Relaxed structures: Ti10Si7

One point defect at a time was put into Ti10Si7: Ti vacancy (site 2 of 3); Si interstitial; O interstitial. The perfect cell has 34 atoms. Its lattice was held, and the atoms relaxed.

Ti10Si7 (P-31m), relaxed in r2SCAN:
{"group": "P-31m", "cell": {"a": 7.556, "c": 5.214}, "sites": [["Si", "1a", 0, 0, 0], ["Si", "6k", 0, 0.3902, 0.7562], ["Ti", "2c", "1/3", "2/3", 0], ["Ti", "2d", "1/3", "2/3", 0.5], ["Ti", "6k", 0, 0.2655, 0.2625]]}

Ti10Si7 (P-31m), relaxed in PBEsol:
{"group": "P-31m", "cell": {"a": 7.508, "c": 5.174}, "sites": [["Si", "1a", 0, 0, 0], ["Si", "6k", 0, 0.3897, 0.7581], ["Ti", "2c", "1/3", "2/3", 0], ["Ti", "2d", "1/3", "2/3", 0.5], ["Ti", "6k", 0, 0.2653, 0.2649]]}

Ti10Si7 (P-31m), relaxed in r2SCAN+D3(BJ)-ATM:
{"group": "P-31m", "cell": {"a": 7.527, "c": 5.191}, "sites": [["Si", "1a", 0, 0, 0], ["Si", "6k", 0, 0.3901, 0.7569], ["Ti", "2c", "1/3", "2/3", 0], ["Ti", "2d", "1/3", "2/3", 0.5], ["Ti", "6k", 0, 0.2653, 0.2633]]}

A neutral Ti vacancy (site 2 of 3) in Ti10Si7 (P-31m), 34-atom cell, relaxed in r2SCAN:
{"group": "P312", "cell": {"a": 7.556, "c": 10.429}, "sites": [["Si", "2g", 0, 0, 0.2478], ["Si", "6l", 0.0039, 0.3931, 0.629], ["Si", "6l", 0.3898, 0.0037, 0.1275], ["Ti", "1d", "1/3", "2/3", 0.5], ["Ti", "1e", "2/3", "1/3", 0], ["Ti", "1f", "2/3", "1/3", 0.5], ["Ti", "2h", "1/3", "2/3", 0.2355], ["Ti", "2i", "2/3", "1/3", 0.2524], ["Ti", "6l", 0.0005, 0.2679, 0.8811], ["Ti", "6l", 0.2649, 0.0011, 0.3819]]}

A neutral Ti vacancy (site 2 of 3) in Ti10Si7 (P-31m), 34-atom cell, relaxed in PBEsol:
{"group": "P312", "cell": {"a": 7.508, "c": 10.348}, "sites": [["Si", "2g", 0, 0, 0.2482], ["Si", "6l", 0.0043, 0.3927, 0.6302], ["Si", "6l", 0.3895, 0.004, 0.1281], ["Ti", "1d", "1/3", "2/3", 0.5], ["Ti", "1e", "2/3", "1/3", 0], ["Ti", "1f", "2/3", "1/3", 0.5], ["Ti", "2h", "1/3", "2/3", 0.2351], ["Ti", "2i", "2/3", "1/3", 0.2525], ["Ti", "6l", 0.0009, 0.2673, 0.8826], ["Ti", "6l", 0.2649, 0.0012, 0.383]]}

A neutral Ti vacancy (site 2 of 3) in Ti10Si7 (P-31m), 34-atom cell, relaxed in r2SCAN+D3(BJ)-ATM:
{"group": "P312", "cell": {"a": 7.527, "c": 10.381}, "sites": [["Si", "2g", 0, 0, 0.2477], ["Si", "6l", 0.004, 0.3931, 0.6294], ["Si", "6l", 0.3897, 0.0036, 0.1277], ["Ti", "1d", "1/3", "2/3", 0.5], ["Ti", "1e", "2/3", "1/3", 0], ["Ti", "1f", "2/3", "1/3", 0.5], ["Ti", "2h", "1/3", "2/3", 0.2352], ["Ti", "2i", "2/3", "1/3", 0.2525], ["Ti", "6l", 0.0006, 0.2677, 0.8816], ["Ti", "6l", 0.2647, 0.0011, 0.3822]]}

A neutral Si interstitial in Ti10Si7 (P-31m), 34-atom cell, relaxed in r2SCAN:
{"group": "P-31m", "cell": {"a": 7.556, "c": 10.429}, "sites": [["Si", "1a", 0, 0, 0], ["Si", "2e", 0, 0, 0.2501], ["Si", "6k", 0, 0.3908, 0.6254], ["Si", "6k", 0, 0.3909, 0.1275], ["Ti", "2c", "1/3", "2/3", 0], ["Ti", "2d", "1/3", "2/3", 0.5], ["Ti", "4h", "1/3", "2/3", 0.251], ["Ti", "6k", 0, 0.2654, 0.3807], ["Ti", "6k", 0, 0.2738, 0.877]]}

A neutral Si interstitial in Ti10Si7 (P-31m), 34-atom cell, relaxed in PBEsol:
{"group": "P-31m", "cell": {"a": 7.508, "c": 10.348}, "sites": [["Si", "1a", 0, 0, 0], ["Si", "2e", 0, 0, 0.2505], ["Si", "6k", 0, 0.3897, 0.128], ["Si", "6k", 0, 0.3904, 0.626], ["Ti", "2c", "1/3", "2/3", 0], ["Ti", "2d", "1/3", "2/3", 0.5], ["Ti", "4h", "1/3", "2/3", 0.2508], ["Ti", "6k", 0, 0.2653, 0.3819], ["Ti", "6k", 0, 0.2746, 0.877]]}

A neutral Si interstitial in Ti10Si7 (P-31m), 34-atom cell, relaxed in r2SCAN+D3(BJ)-ATM:
{"group": "P-31m", "cell": {"a": 7.527, "c": 10.381}, "sites": [["Si", "1a", 0, 0, 0], ["Si", "2e", 0, 0, 0.25], ["Si", "6k", 0, 0.3905, 0.1277], ["Si", "6k", 0, 0.3908, 0.6256], ["Ti", "2c", "1/3", "2/3", 0], ["Ti", "2d", "1/3", "2/3", 0.5], ["Ti", "4h", "1/3", "2/3", 0.251], ["Ti", "6k", 0, 0.2651, 0.381], ["Ti", "6k", 0, 0.2741, 0.8771]]}

A neutral O interstitial in Ti10Si7 (P-31m), 34-atom cell, relaxed in r2SCAN:
{"group": "P-31m", "cell": {"a": 7.556, "c": 10.429}, "sites": [["O", "1a", 0, 0, 0], ["Si", "2e", 0, 0, 0.2761], ["Si", "6k", 0, 0.3826, 0.633], ["Si", "6k", 0, 0.4046, 0.1266], ["Ti", "2c", "1/3", "2/3", 0], ["Ti", "2d", "1/3", "2/3", 0.5], ["Ti", "4h", "1/3", "2/3", 0.2498], ["Ti", "6k", 0, 0.2432, 0.884], ["Ti", "6k", 0, 0.2799, 0.3821]]}

A neutral O interstitial in Ti10Si7 (P-31m), 34-atom cell, relaxed in PBEsol:
{"group": "P-31m", "cell": {"a": 7.508, "c": 10.348}, "sites": [["O", "1a", 0, 0, 0], ["Si", "2e", 0, 0, 0.2758], ["Si", "6k", 0, 0.3822, 0.634], ["Si", "6k", 0, 0.4043, 0.1272], ["Ti", "2c", "1/3", "2/3", 0], ["Ti", "2d", "1/3", "2/3", 0.5], ["Ti", "4h", "1/3", "2/3", 0.2497], ["Ti", "6k", 0, 0.2427, 0.8847], ["Ti", "6k", 0, 0.2794, 0.384]]}

A neutral O interstitial in Ti10Si7 (P-31m), 34-atom cell, relaxed in r2SCAN+D3(BJ)-ATM:
{"group": "P-31m", "cell": {"a": 7.527, "c": 10.381}, "sites": [["O", "1a", 0, 0, 0], ["Si", "2e", 0, 0, 0.2763], ["Si", "6k", 0, 0.3824, 0.6334], ["Si", "6k", 0, 0.4046, 0.1267], ["Ti", "2c", "1/3", "2/3", 0], ["Ti", "2d", "1/3", "2/3", 0.5], ["Ti", "4h", "1/3", "2/3", 0.2498], ["Ti", "6k", 0, 0.2433, 0.884], ["Ti", "6k", 0, 0.2799, 0.3825]]}
